Relaxed surfaces of Cd4BeTe5 (I-4)

Miller indices refer to the conventional cell with roughly a = 10.1 Å, c = 6.4 Å. A slab's termination, or an adsorbate's site, needn't be the most stable one. Unless it was free, the lattice is the bulk crystal's, which may come from another functional.

A (132) slab (5 Be, 20 Cd and 25 Te atoms), relaxed in r2SCAN+rVV10 with the first 10 atoms held:
50
Lattice="7.6418 0 0 -2.4702 18.0389 0 0 0 23.7234" pbc="T T F"
Te 5.206 4.329 11.615
Te 2.528 0.869 11.842
Cd 2.5 3.65 11.802
Cd 0.1 10.803 11.789
Be 2.586 14.399 11.842
Te 4.859 15.219 11.79
Cd 5.141 7.106 11.88
Te 2.628 11.981 11.853
Cd 5.073 17.995 11.897
Te 0.12 8.025 12.108
Te 2.702 0.678 6.918
Te 5.211 15.153 7.004
Te 0.178 8.299 7.116
Te 2.342 11.489 7.061
Te 5.403 4.253 7.376
Cd -2.198 17.776 7.813
Cd 2.877 3.256 7.865
Cd 5.546 6.955 7.87
Be 0.329 10.539 7.876
Cd 2.828 14.076 7.874
Cd 3.756 0.016 9.425
Cd 3.712 10.882 9.441
Te -1.177 11.566 9.397
Be 6.348 3.57 9.508
Te 1.007 4.424 9.534
Cd -1.309 14.399 9.468
Te 6.349 1.115 9.622
Cd 1.113 7.244 9.553
Te 3.784 8.091 9.647
Te 1.355 15.263 9.882
Te 1.398 15.206 13.83
Te 1.264 4.76 14.053
Te 3.578 8.04 14.061
Te -1.27 11.723 14.084
Cd -1.331 14.536 14.147
Cd 6.307 3.651 14.175
Be 1.27 7.208 14.179
Cd 1.286 17.985 14.236
Te 6.441 0.824 14.331
Cd 3.707 10.862 14.27
Cd 5.407 6.908 15.792
Cd 3.019 14.236 15.848
Be -2.146 17.783 15.79
Cd 2.781 3.313 15.855
Cd 0.476 10.544 15.853
Te 0.309 7.836 16.321
Te 2.356 0.681 16.558
Te 5.336 15.555 16.573
Te 5.206 4.313 16.678
Te 2.795 11.666 16.808

A (210) slab (5 Be, 20 Cd and 25 Te atoms), relaxed in r2SCAN+rVV10:
50
Lattice="6.2865 0 0 0 22.0265 0 0 0 23.6183" pbc="T T F"
Te 4.775 0.014 6.944
Te 4.868 17.57 6.943
Te 4.544 9.033 7.034
Te 4.646 12.898 7.098
Te 5.039 4.474 7.354
Cd 3.521 15.319 7.769
Cd 3.479 19.777 7.814
Cd 3.48 2.26 7.874
Cd 3.461 6.657 7.914
Be 3.487 10.983 7.858
Cd 6.13 8.838 9.337
Te 1.695 10.964 9.407
Cd 6.047 22.022 9.449
Te 1.28 2.385 9.545
Be 6.175 4.408 9.498
Cd 6.125 13.089 9.474
Te 1.414 15.412 9.542
Cd 6.051 17.703 9.491
Te 1.281 6.425 9.595
Te 1.57 19.864 9.798
Te 4.829 4.363 11.605
Cd 2.991 2.223 11.767
Cd 3.064 6.557 11.757
Te 4.725 8.811 11.809
Te 4.425 17.831 11.825
Be 2.977 19.824 11.809
Te 4.425 21.817 11.794
Cd 3.064 11.064 11.861
Cd 2.991 15.398 11.852
Te 4.829 13.258 12.013
Te 1.57 19.784 13.82
Te 1.281 11.196 14.024
Te 1.414 2.209 14.077
Cd 6.125 4.532 14.145
Be 6.175 13.213 14.12
Te 1.28 15.237 14.073
Cd 6.051 21.945 14.127
Te 1.695 6.657 14.211
Cd 6.047 17.625 14.17
Cd 6.13 8.784 14.281
Cd 3.461 10.964 15.704
Cd 3.48 15.361 15.745
Cd 3.521 2.302 15.85
Be 3.487 6.638 15.76
Cd 3.479 19.871 15.805
Te 5.039 13.147 16.265
Te 4.646 4.724 16.52
Te 4.544 8.588 16.585
Te 4.868 0.051 16.676
Te 4.775 17.607 16.674

A (310) slab (8 Be, 32 Cd and 40 Te atoms), relaxed in r2SCAN+rVV10 with the first 28 atoms held:
80
Lattice="12.5729 0 0 3.1432 15.5751 0 0 0 26.8401" pbc="T T F"
Cd 6.285 13.707 11.562
Cd 12.572 13.707 11.562
Te 7.66 11.319 12.038
Te 13.947 11.319 12.038
Be 6.286 9.345 12.279
Be 12.573 9.345 12.279
Te 7.66 7.371 12.521
Te 13.947 7.371 12.521
Cd 6.285 4.983 12.996
Cd 12.572 4.983 12.996
Te 1.769 2.873 13.42
Te 8.056 2.873 13.42
Cd 6.288 0.717 13.527
Cd 12.574 0.717 13.527
Te 4.715 14.018 13.837
Te 11.001 14.018 13.837
Cd 3.145 11.743 14.147
Cd 9.431 11.743 14.147
Te 4.913 9.587 14.254
Te 11.199 9.587 14.254
Cd 3.142 7.477 14.677
Cd 9.428 7.477 14.677
Te 4.517 5.089 15.153
Te 10.804 5.089 15.153
Be 3.143 3.115 15.394
Be 9.43 3.115 15.394
Te 4.517 1.141 15.636
Te 10.804 1.141 15.636
Te 11.229 0.184 6.887
Te 8.141 10.786 7.179
Te 14.333 10.996 7.193
Te 1.832 6.553 7.721
Cd 13.203 13.495 7.662
Te 8.127 6.362 7.778
Cd 6.209 12.361 8.051
Cd 13.04 8.86 8.32
Cd 6.78 8.643 8.381
Te 1.65 1.958 8.532
Te 7.861 1.887 8.574
Cd 13.063 4.418 8.828
Be 12.416 0.394 8.864
Cd 6.682 4.331 8.975
Te 10.842 13.575 9.306
Te 4.426 13.734 9.442
Be 6.716 0.152 9.627
Cd 2.973 11.286 9.693
Cd 9.343 11.22 9.751
Cd 3.019 6.973 10.223
Cd 9.355 6.86 10.269
Te 11.122 9.096 10.296
Te 4.842 9.172 10.277
Te 11.002 4.628 10.673
Te 4.625 4.712 10.741
Cd 9.365 2.33 10.912
Cd 2.981 2.409 10.898
Te 4.891 0.294 11.122
Te 11.244 0.253 11.083
Cd 12.517 14.341 16.231
Cd 6.191 14.381 16.232
Te 8.035 12.238 16.527
Te 14.354 12.174 16.568
Cd 6.295 10.036 16.701
Cd 12.498 9.972 16.741
Cd 6.734 5.273 16.795
Te 13.924 7.517 16.892
Te 7.891 7.778 17.081
Cd 6.708 1.069 17.333
Cd 0.419 1.177 17.347
Te 1.996 3.389 17.542
Te 8.346 3.26 17.613
Cd 12.278 5.015 17.65
Be 9.884 12.359 18.017
Be 3.632 12.506 18.035
Cd 3.046 8.967 18.268
Te 10.932 14.412 18.546
Te 4.652 14.538 18.578
Cd 10.127 7.906 18.867
Te 11.015 10.551 19.027
Te 4.835 10.718 19.078
Te 11.136 5.714 19.994

A (310) slab (8 Be, 32 Cd and 40 Te atoms), relaxed in r2SCAN+rVV10:
80
Lattice="6.2865 0 0 0 31.1502 0 0 0 26.8401" pbc="T T F"
Te 4.608 26.731 6.626
Te 4.89 22.052 7.255
Te 1.832 6.59 7.358
Cd 3.631 24.5 7.735
Te 1.516 1.857 7.979
Te 4.656 17.524 8.194
Cd 0.502 4.324 8.429
Cd 0.008 8.075 8.547
Cd 3.534 20.072 8.533
Te 1.539 29.226 8.509
Te 4.659 13.725 8.708
Cd 6.189 26.894 8.811
Be 0.401 0.017 9.066
Be 3.536 15.781 9.255
Cd 6.16 22.597 9.681
Te 1.647 24.765 9.745
Cd 2.959 6.945 9.978
Cd 3.189 11.937 10.028
Te 4.625 4.698 10.149
Te 4.556 9.311 10.121
Cd 3.107 2.26 10.24
Te 1.468 20.317 10.326
Cd 6.168 18.04 10.496
Te 4.853 0.137 10.577
Te 1.764 15.9 10.826
Cd 2.971 29.026 10.835
Cd 6.132 13.895 11.143
Te 4.553 26.816 11.321
Be 3.055 24.91 11.743
Te 1.193 11.397 11.787
Be 6.126 9.357 12.049
Te 4.469 22.915 11.977
Te 1.211 7.339 12.153
Cd 6.139 4.869 12.524
Te 1.712 2.808 12.735
Cd 3.049 20.574 12.666
Cd 6.228 0.576 12.955
Te 4.892 18.449 13.001
Cd 3.04 16.392 13.339
Te 1.566 29.513 13.303
Te 4.709 14.098 13.537
Cd 6.183 27.219 13.501
Te 1.749 25.161 13.839
Cd 3.085 11.884 13.885
Te 4.856 9.652 14.105
Cd 6.193 23.036 14.174
Cd 2.996 7.591 14.316
Te 4.354 5.121 14.687
Be 2.983 3.103 14.791
Te 1.326 20.695 14.863
Te 4.336 1.063 15.053
Be 6.198 18.7 15.098
Te 1.409 16.794 15.519
Cd 2.989 29.715 15.697
Cd 6.114 14.584 16.005
Te 4.907 27.71 16.014
Te 1.709 12.323 16.263
Cd 3.025 25.57 16.344
Te 4.611 23.293 16.514
Cd 6.25 10.2 16.6
Te 1.413 3.149 16.719
Te 1.482 7.762 16.691
Cd 0.046 0.523 16.812
Cd 6.102 5.516 16.863
Te 4.791 18.846 17.096
Cd 3.017 21.013 17.159
Be 0.393 27.83 17.585
Be 3.545 12.443 17.774
Cd 3.045 16.716 18.029
Te 1.516 29.885 18.132
Cd 3.151 4.385 18.293
Te 4.683 14.384 18.331
Cd 0.39 23.538 18.307
Cd 3.645 8.137 18.412
Te 1.513 26.086 18.646
Te 4.66 10.603 18.861
Cd 0.488 19.11 19.105
Te 4.975 5.87 19.482
Te 1.747 21.558 19.585
Te 1.465 16.879 20.214

A (110) slab (4 Be, 16 Cd and 20 Te atoms), relaxed in r2SCAN+rVV10 with the first 14 atoms held:
40
Lattice="7.6418 0 0 2.4702 11.4601 0 0 0 28.3108" pbc="T T F"
Cd 3.848 1.738 11.982
Cd 8.904 7.468 11.982
Te 6.469 0.978 12.547
Te 3.883 6.708 12.547
Cd 7.543 3.403 13.416
Cd 4.957 9.133 13.416
Te 2.528 2.865 14.155
Te 7.584 8.595 14.155
Cd 3.863 5.19 14.895
Cd 8.919 10.92 14.895
Te 6.391 4.392 15.764
Te 3.806 10.122 15.764
Cd 2.5 1.129 16.329
Cd 7.556 6.859 16.329
Te 6.021 11.373 6.656
Cd 4.975 1.585 8.191
Te 7.721 1.286 8.499
Te 5.349 6.993 8.465
Cd 3.094 8.31 8.768
Cd 6.073 9.778 8.826
Cd 1.126 3.466 9.702
Te 3.895 3.652 9.878
Te 8.744 9.503 10.036
Be 0.016 0.051 10.585
Be 5.039 5.747 10.563
Te 4.792 10.897 11.221
Te 7.335 5.236 11.283
Te 5.217 0.77 17.05
Te 2.652 6.529 17.064
Be 6.325 2.829 17.726
Be 3.785 8.668 17.745
Te 6.217 8.452 18.267
Te 0.981 2.233 18.469
Cd 2.886 4.208 18.599
Cd 5.877 6.065 19.355
Cd 7.932 10.683 19.486
Te 2.696 9.312 19.788
Te 5.25 3.545 19.88
Cd 4.357 11.457 20.206
Te 4.149 0.373 21.565

A (132) slab (8 Be, 32 Cd and 40 Te atoms), relaxed in r2SCAN+rVV10 with the first 26 atoms held:
80
Lattice="7.6418 0 0 -2.4702 18.0389 0 0 0 30.3611" pbc="T T F"
Cd 5.073 17.995 11.897
Te 0.12 8.025 12.108
Te 1.443 15.169 13.828
Cd 6.449 3.604 14.001
Te 3.566 8.02 14.003
Cd -1.264 14.49 14.014
Te 1.335 4.782 14.066
Be 1.293 7.199 14.054
Cd 3.78 10.796 14.109
Te -1.235 11.709 14.054
Cd 1.378 17.946 14.093
Te 6.469 0.826 14.321
Te 0.15 7.97 16.04
Te 2.273 0.821 16.215
Cd 5.085 7.291 16.227
Cd 2.686 14.443 16.214
Be 0 0 16.267
Cd 2.487 3.597 16.322
Te 5.114 4.51 16.267
Cd 0.085 10.747 16.305
Te 5.214 15.622 16.279
Te 2.706 11.666 16.533
Te 6.499 0.771 18.253
Cd 3.792 0.091 18.439
Cd 1.393 7.244 18.426
Te -1.49 11.66 18.428
Te 2.723 0.681 6.854
Te 5.223 15.147 6.925
Te 2.355 11.487 6.985
Te 0.206 8.272 7.1
Te 5.447 4.23 7.302
Cd 2.92 3.253 7.828
Cd 5.569 6.924 7.844
Be 0.36 10.519 7.83
Cd 2.854 14.064 7.834
Cd -2.163 17.758 7.769
Cd 3.74 10.848 9.341
Te -1.151 11.547 9.344
Cd 3.786 0.015 9.35
Be 6.392 3.547 9.433
Cd -1.278 14.379 9.37
Te 1.048 4.414 9.508
Te 6.385 1.093 9.584
Cd 1.12 7.242 9.557
Te 3.805 8.064 9.62
Te 1.373 15.262 9.836
Te 5.259 4.298 11.529
Te 4.906 15.196 11.696
Te 2.558 0.848 11.772
Cd 2.524 3.649 11.788
Cd 0.097 10.832 11.767
Te 2.668 11.948 11.752
Be 2.588 14.4 11.799
Cd 5.134 7.078 11.88
Cd 6.45 3.578 18.533
Be 3.862 10.821 18.505
Cd -1.241 14.454 18.536
Te 3.955 8.377 18.578
Te 1.411 15.331 18.572
Te 1.459 4.453 18.815
Te 2.684 11.625 20.493
Te 2.574 1.181 20.717
Te 4.9 4.459 20.736
Te 0.039 8.159 20.739
Cd 7.608 0.08 20.807
Cd -0.064 10.981 20.79
Be 2.588 3.628 20.876
Cd 5.032 7.275 21
Cd 2.622 14.397 20.965
Te 5.301 15.289 20.986
Cd 6.742 3.324 22.457
Cd 1.781 6.974 22.512
Cd 4.316 10.653 22.505
Be -0.825 14.21 22.46
Cd 1.624 17.764 22.51
Te 1.633 4.268 23.014
Te -1.011 11.981 23.234
Te 6.524 0.724 23.323
Te 1.197 15.145 23.262
Te 4.085 8.099 23.511

A (210) slab (8 Be, 32 Cd and 40 Te atoms), relaxed in r2SCAN+rVV10 with the first 26 atoms held:
80
Lattice="6.2865 0 0 0 22.0265 0 0 0 30.2263" pbc="T T F"
Te 4.517 21.813 11.849
Cd 3.142 15.404 11.902
Te 4.913 13.256 12.023
Te 1.769 19.784 13.798
Cd 6.285 17.636 13.919
Te 1.572 2.203 14.012
Cd 0.001 4.498 14.026
Te 1.374 11.227 13.972
Be 0 13.216 14.012
Cd 0.001 21.934 13.997
Cd 6.285 8.796 14.105
Te 1.374 15.205 14.052
Te 1.769 6.648 14.226
Te 4.913 13.176 16.001
Cd 3.142 11.028 16.122
Te 4.517 4.619 16.175
Be 3.143 6.608 16.214
Cd 3.145 15.326 16.2
Te 4.715 17.621 16.214
Cd 3.145 19.917 16.229
Cd 3.142 2.188 16.307
Te 4.517 8.597 16.254
Te 4.913 0.04 16.428
Te 1.769 6.568 18.203
Cd 6.285 4.42 18.324
Te 1.374 20.038 18.377
Te 4.946 17.563 6.871
Te 4.919 0.01 6.959
Te 4.628 9.04 6.979
Te 4.757 12.907 7.1
Te 5.156 4.477 7.295
Cd 3.604 2.261 7.843
Be 3.591 10.99 7.839
Cd 3.618 15.324 7.771
Cd 3.596 19.778 7.795
Cd 3.581 6.655 7.888
Cd 6.248 8.831 9.253
Be 0.019 4.415 9.429
Te 1.793 10.971 9.384
Cd 6.204 17.702 9.373
Cd 6.127 0.002 9.498
Te 1.398 2.382 9.512
Cd 6.225 13.104 9.48
Te 1.406 6.428 9.578
Te 1.541 15.408 9.577
Te 1.685 19.88 9.781
Te 4.955 4.378 11.522
Cd 3.143 2.243 11.711
Te 4.808 8.8 11.709
Te 4.556 17.826 11.697
Cd 3.161 6.537 11.784
Cd 3.173 11.054 11.839
Be 3.121 19.807 11.774
Cd 0.03 8.77 18.387
Cd 0.018 13.287 18.442
Be 6.264 0.017 18.452
Te 1.413 1.998 18.53
Te 1.665 11.024 18.517
Cd 0 17.58 18.515
Te 1.811 15.446 18.704
Te 4.828 21.97 20.445
Te 4.684 4.416 20.649
Te 4.549 13.395 20.648
Cd 3.082 6.72 20.746
Te 4.541 17.442 20.715
Cd 2.984 19.821 20.728
Te 4.936 8.853 20.842
Be 3.163 15.409 20.798
Cd 3.061 2.122 20.853
Cd 3.105 10.993 20.974
Cd 0.438 13.169 22.338
Cd 0.453 0.046 22.431
Be 0.448 8.834 22.388
Cd 0.46 17.562 22.384
Cd 0.474 4.5 22.456
Te 2.013 15.347 22.932
Te 1.614 6.917 23.126
Te 1.485 10.784 23.248
Te 1.776 19.814 23.267
Te 1.803 2.261 23.355

A (310) slab (8 Be, 32 Cd and 40 Te atoms), relaxed in r2SCAN+rVV10:
80
Lattice="6.3624 0 0 0 31.5489 0 0 0 26.9996" pbc="T T F"
Te 4.671 27.016 6.807
Te 4.937 22.319 7.422
Te 1.836 6.571 7.517
Cd 3.686 24.776 7.898
Te 1.528 1.834 8.173
Te 4.697 17.731 8.336
Cd 0.507 4.306 8.6
Cd 6.357 8.065 8.674
Cd 3.594 20.296 8.66
Te 1.513 29.573 8.684
Te 4.697 13.909 8.833
Cd 6.266 27.208 8.984
Be 0.399 31.533 9.24
Be 3.57 15.971 9.379
Cd 6.252 22.877 9.826
Te 1.663 25.059 9.872
Cd 3.018 7.01 10.099
Cd 3.258 12.059 10.118
Te 4.619 9.395 10.183
Te 4.672 4.734 10.273
Cd 3.166 2.275 10.399
Te 1.48 20.562 10.406
Cd 6.268 18.268 10.597
Te 4.895 0.125 10.719
Te 1.763 16.093 10.91
Cd 3.027 29.385 10.964
Cd 6.236 14.052 11.234
Te 4.586 27.148 11.461
Te 1.211 11.519 11.833
Be 3.086 25.216 11.86
Be 6.205 9.465 12.107
Te 4.513 23.21 12.093
Te 1.222 7.429 12.242
Cd 6.238 4.933 12.619
Cd 3.091 20.841 12.727
Te 1.716 2.839 12.859
Cd 6.312 0.582 13.078
Te 4.928 18.693 13.067
Cd 3.099 16.6 13.397
Te 1.569 29.896 13.407
Te 4.75 14.273 13.592
Cd 6.28 27.569 13.603
Cd 3.131 12.038 13.922
Te 1.747 25.476 13.932
Te 4.897 9.78 14.141
Cd 6.272 23.327 14.273
Cd 3.057 7.686 14.381
Te 4.403 5.19 14.758
Be 3.024 3.154 14.893
Te 1.332 20.958 14.907
Be 6.268 18.953 15.14
Te 4.392 1.1 15.167
Te 1.405 17.021 15.539
Cd 3.055 30.116 15.765
Cd 6.208 14.784 16.035
Te 4.944 28.075 16.089
Te 1.714 12.494 16.28
Cd 3.087 25.901 16.403
Cd 6.347 10.345 16.601
Te 4.661 23.606 16.593
Te 1.491 7.885 16.726
Te 1.438 3.225 16.816
Cd 0.077 0.561 16.882
Cd 6.199 5.609 16.901
Te 4.844 19.11 17.128
Cd 3.071 21.292 17.173
Be 0.389 28.197 17.62
Be 3.58 12.635 17.759
Cd 3.084 16.96 18.015
Te 1.516 30.26 18.166
Cd 3.175 4.554 18.325
Te 4.694 14.595 18.316
Cd 0.413 23.873 18.34
Cd 3.689 8.314 18.4
Te 1.516 26.438 18.664
Te 4.709 10.786 18.826
Cd 0.505 19.393 19.102
Te 5.017 6.049 19.482
Te 1.756 21.849 19.577
Te 1.49 17.152 20.193

A (110) slab (4 Be, 16 Cd and 20 Te atoms), relaxed in r2SCAN+rVV10 with the first 14 atoms held:
40
Lattice="7.7386 0 0 2.5078 11.5999 0 0 0 28.4891" pbc="T T F"
Cd 3.895 1.762 12.049
Cd 9.018 7.561 12.049
Te 6.548 0.998 12.623
Te 3.932 6.797 12.623
Cd 7.647 3.443 13.497
Cd 5.031 9.243 13.497
Te 2.562 2.9 14.245
Te 7.685 8.7 14.245
Cd 3.911 5.248 14.992
Cd 9.035 11.048 14.992
Te 6.472 4.453 15.866
Te 3.856 10.253 15.866
Cd 2.532 1.147 16.44
Cd 7.655 6.947 16.44
Te 6.129 11.547 6.839
Cd 5.082 1.615 8.349
Te 7.836 1.332 8.632
Te 5.429 7.114 8.599
Cd 3.168 8.425 8.909
Cd 6.181 9.894 8.968
Cd 1.17 3.514 9.832
Te 3.954 3.721 9.977
Te 8.895 9.637 10.135
Be 0.034 0.058 10.695
Be 5.123 5.821 10.672
Te 4.86 11.047 11.335
Te 7.441 5.307 11.381
Te 5.273 0.791 17.111
Te 2.674 6.609 17.145
Be 6.391 2.855 17.791
Be 3.825 8.769 17.82
Te 6.265 8.53 18.361
Te 0.968 2.277 18.544
Cd 2.896 4.246 18.641
Cd 5.901 6.11 19.383
Cd 8.027 10.796 19.518
Te 2.716 9.456 19.843
Te 5.273 3.584 19.915
Cd 4.397 11.597 20.226
Te 4.17 0.38 21.559

A (132) slab (8 Be, 32 Cd and 40 Te atoms), relaxed in r2SCAN+rVV10 with the first 26 atoms held:
80
Lattice="7.7386 0 0 -2.5078 18.2654 0 0 0 30.5402" pbc="T T F"
Cd 5.139 18.226 11.946
Te 0.117 8.13 12.15
Te 1.453 15.368 13.91
Cd 6.527 3.652 14.082
Te 1.349 4.832 14.142
Be 1.308 7.291 14.131
Te 3.62 8.125 14.082
Te -1.254 11.857 14.131
Cd -1.283 14.667 14.09
Cd 3.831 10.935 14.186
Cd 1.387 18.175 14.165
Te 6.548 0.839 14.39
Te 0.145 8.077 16.15
Te 2.313 0.834 16.322
Cd 5.148 7.376 16.33
Cd 2.711 14.627 16.322
Be 0 0 16.371
Cd 2.523 3.644 16.426
Te 5.177 4.566 16.371
Cd 0.079 10.884 16.405
Te 5.272 15.807 16.382
Te 2.732 11.813 16.63
Te 6.576 0.786 18.39
Cd 3.84 0.085 18.571
Cd 1.404 7.336 18.562
Te -1.503 11.809 18.562
Te 2.739 0.707 7.022
Te 5.269 15.357 7.099
Te 0.19 8.409 7.245
Te 2.365 11.634 7.169
Te 5.487 4.319 7.455
Cd -2.186 17.98 7.919
Cd 2.966 3.291 7.977
Cd 5.664 7.024 7.99
Be 0.353 10.662 7.989
Cd 2.9 14.225 7.982
Cd 3.854 0.002 9.489
Cd 3.806 10.968 9.49
Te -1.182 11.709 9.47
Cd -1.283 14.552 9.515
Be 6.472 3.605 9.558
Te 1.051 4.469 9.613
Cd 1.178 7.304 9.638
Te 6.45 1.133 9.674
Te 3.856 8.171 9.727
Te 1.381 15.459 9.944
Te 5.313 4.37 11.633
Te 4.946 15.405 11.801
Te 2.574 0.875 11.869
Cd 2.569 3.692 11.879
Cd 0.115 10.954 11.868
Te 2.685 12.117 11.86
Be 2.616 14.588 11.898
Cd 5.213 7.168 11.974
Cd 6.535 3.607 18.622
Be 3.922 10.965 18.59
Cd -1.255 14.618 18.623
Te 3.979 8.499 18.652
Te 1.401 15.535 18.651
Te 1.457 4.52 18.895
Te 2.723 11.78 20.573
Te 2.598 1.217 20.818
Te 4.947 4.523 20.806
Te 0.02 8.273 20.842
Cd 0.002 0.067 20.907
Be 2.621 3.683 20.936
Cd -0.02 11.104 20.889
Cd 5.099 7.355 21.031
Cd 2.661 14.566 21.006
Te 5.345 15.49 21.054
Cd 6.827 3.369 22.491
Be -0.852 14.401 22.494
Cd 1.657 17.981 22.548
Cd 1.81 7.058 22.558
Cd 4.397 10.795 22.556
Te 1.622 4.344 23.049
Te -1.04 12.166 23.278
Te 1.184 15.35 23.266
Te 6.58 0.765 23.369
Te 4.12 8.218 23.52

A (210) slab (8 Be, 32 Cd and 40 Te atoms), relaxed in r2SCAN+rVV10 with the first 26 atoms held:
80
Lattice="6.3624 0 0 0 22.3084 0 0 0 30.4138" pbc="T T F"
Cd 3.176 15.601 11.949
Te 4.58 22.099 11.899
Te 4.963 13.423 12.07
Te 1.782 20.039 13.883
Cd 6.358 17.861 14.003
Te 1.591 2.231 14.091
Cd 0.005 4.55 14.106
Te 1.399 11.363 14.053
Be 0 13.385 14.091
Te 1.399 15.407 14.13
Cd 0.005 22.22 14.077
Cd 6.358 8.909 14.18
Te 1.782 6.731 14.3
Te 4.963 13.347 16.113
Cd 3.176 11.169 16.234
Te 4.58 4.671 16.284
Be 3.181 6.693 16.322
Cd 3.186 15.527 16.308
Te 4.772 17.847 16.322
Cd 3.186 20.166 16.337
Cd 3.176 2.216 16.411
Te 4.58 8.714 16.361
Te 4.963 0.038 16.531
Te 1.782 6.654 18.344
Cd 6.358 4.476 18.464
Te 1.399 20.287 18.515
Te 4.989 17.789 7.034
Te 4.946 0.019 7.098
Te 4.681 9.158 7.158
Te 4.779 13.062 7.237
Te 5.189 4.541 7.444
Cd 3.68 15.513 7.9
Cd 3.657 20.036 7.928
Cd 3.658 2.298 7.982
Cd 3.636 6.749 8.039
Be 3.632 11.124 7.986
Cd 6.353 8.934 9.401
Te 1.802 11.105 9.498
Cd 6.295 17.936 9.517
Cd 6.256 0.012 9.585
Te 1.414 2.426 9.619
Be 0.023 4.473 9.554
Cd 6.338 13.266 9.56
Te 1.541 15.608 9.65
Te 1.418 6.504 9.691
Te 1.703 20.132 9.883
Te 4.996 4.43 11.628
Cd 3.196 2.26 11.807
Te 4.837 8.911 11.816
Te 4.589 18.057 11.804
Cd 3.213 6.614 11.879
Cd 3.23 11.204 11.937
Be 3.168 20.077 11.869
Be 6.349 0.001 18.545
Cd 0.049 8.873 18.477
Cd 0.032 13.464 18.534
Te 1.408 2.021 18.609
Te 1.656 11.167 18.598
Cd 0.015 17.818 18.607
Te 1.815 15.648 18.786
Te 4.884 22.254 20.53
Te 4.599 13.574 20.723
Te 4.722 4.469 20.764
Te 4.595 17.652 20.795
Cd 3.075 20.065 20.829
Cd 3.114 2.141 20.897
Cd 3.156 6.811 20.854
Te 4.983 8.972 20.916
Be 3.204 15.604 20.86
Cd 3.171 11.144 21.013
Be 0.451 8.953 22.428
Cd 0.455 13.328 22.375
Cd 0.476 17.779 22.431
Cd 0.476 0.042 22.486
Cd 0.499 4.564 22.514
Te 2.008 15.536 22.97
Te 1.598 7.015 23.177
Te 1.499 10.92 23.256
Te 1.765 20.058 23.316
Te 1.808 2.289 23.38

A (100) slab (3 Be, 12 Cd and 15 Te atoms), relaxed in r2SCAN+rVV10 with the first 14 atoms held:
30
Lattice="6.3624 0 0 0 9.9766 0 0 0 30.3692" pbc="T T F"
Cd 0.005 2.081 12.178
Te 4.58 6.814 12.333
Te 1.591 0 13.203
Be 3.181 4.988 13.203
Te 4.58 3.163 14.072
Cd 0.005 7.895 14.227
Te 1.782 5.858 15.028
Cd 3.176 1.024 15.284
Cd 6.358 3.964 16.11
Te 4.963 9.107 16.365
Cd 3.186 7.07 17.167
Te 1.399 1.826 17.321
Be 0 0 18.191
Te 4.772 4.988 18.191
Te 5.198 4.806 7.996
Cd 3.292 6.573 8.472
Te 1.403 8.323 9.04
Cd 3.795 3.163 9.765
Te 5.109 0.803 9.982
Cd 0.049 6.156 10.252
Cd 3.221 9.07 11.13
Te 1.77 4.164 11.377
Te 1.392 8.11 19.084
Cd 3.258 2.79 19.219
Te 5.208 0.98 20.126
Cd 0.077 5.871 20.274
Cd 3.655 8.77 20.545
Te 1.678 3.836 21.412
Be 3.234 5.397 21.793
Te 4.754 6.943 22.372
